Relaxed point defects in SrHfAsN (P4/nmm)

Each is one defect in a periodic cell, named by the atoms that it adds and removes. Nearby atoms may have rearranged, and its site needn't be the most stable one. Unless it was free, the lattice is the bulk crystal's, which may come from another functional.

One N vacancy (As16Hf16N15Sr16), relaxed in r2SCAN:
63
Lattice="-8.4616 -8.4616 0 8.4616 -8.4616 0 0 8.4616 9.8857" pbc="T T T"
Sr -1.069 -13.749 1.421
Sr -1.047 -9.52 1.421
Sr -1.047 -5.288 1.421
Sr -1.069 -1.058 1.421
Sr -5.288 -9.509 1.483
Sr 3.173 -9.524 1.457
Sr -5.288 -5.299 1.483
Sr 3.173 -5.284 1.457
As -7.422 -7.404 1.744
As -3.155 -7.404 1.744
As 1.063 -7.404 1.749
As 5.283 -7.404 1.749
As -3.171 -11.628 1.774
As 1.056 -11.641 1.774
As -3.171 -3.179 1.774
As 1.056 -3.167 1.774
Hf 1.048 -11.625 4.33
Hf -3.066 -7.404 4.293
Hf 1.07 -7.404 4.312
Hf 5.276 -7.404 4.312
Hf -3.164 -3.164 4.33
Hf 1.048 -3.182 4.33
Hf 5.298 -3.182 4.33
Hf 0.95 1.058 4.293
N 1.057 -9.52 4.943
N -1.055 -7.404 4.902
N 3.173 -7.404 4.943
N -3.21 -5.326 4.943
N 1.057 -5.287 4.943
N 5.29 -5.287 4.943
N -1.058 -3.173 4.943
N 7.404 -3.173 4.943
N -3.172 -1.059 4.943
N 1.095 -1.02 4.943
N 5.251 -1.02 4.943
N -1.06 1.058 4.902
N 1.095 3.136 4.943
N -5.288 -3.171 4.984
N 3.173 -3.175 4.984
Hf -1.048 -9.529 5.555
Hf -1.048 -5.279 5.555
Hf 3.173 -5.301 5.573
Hf -5.288 -5.181 5.593
Hf 3.173 -1.165 5.593
Hf -1.067 -1.067 5.555
Hf -5.288 -1.045 5.573
Hf -1.067 3.182 5.555
As -1.064 -5.286 8.111
As 3.173 -5.293 8.137
As -5.288 -1.053 8.137
As -1.051 -1.06 8.111
As 3.173 -1.075 8.142
As 7.398 -1.06 8.111
As -1.051 3.175 8.111
As 3.173 3.191 8.142
Sr 1.053 -7.404 8.429
Sr -3.169 1.058 8.429
Sr 1.068 1.058 8.403
Sr 5.278 1.058 8.403
Sr -3.173 -3.162 8.465
Sr 1.057 -3.184 8.465
Sr 5.289 -3.184 8.465
Sr 1.057 5.299 8.465
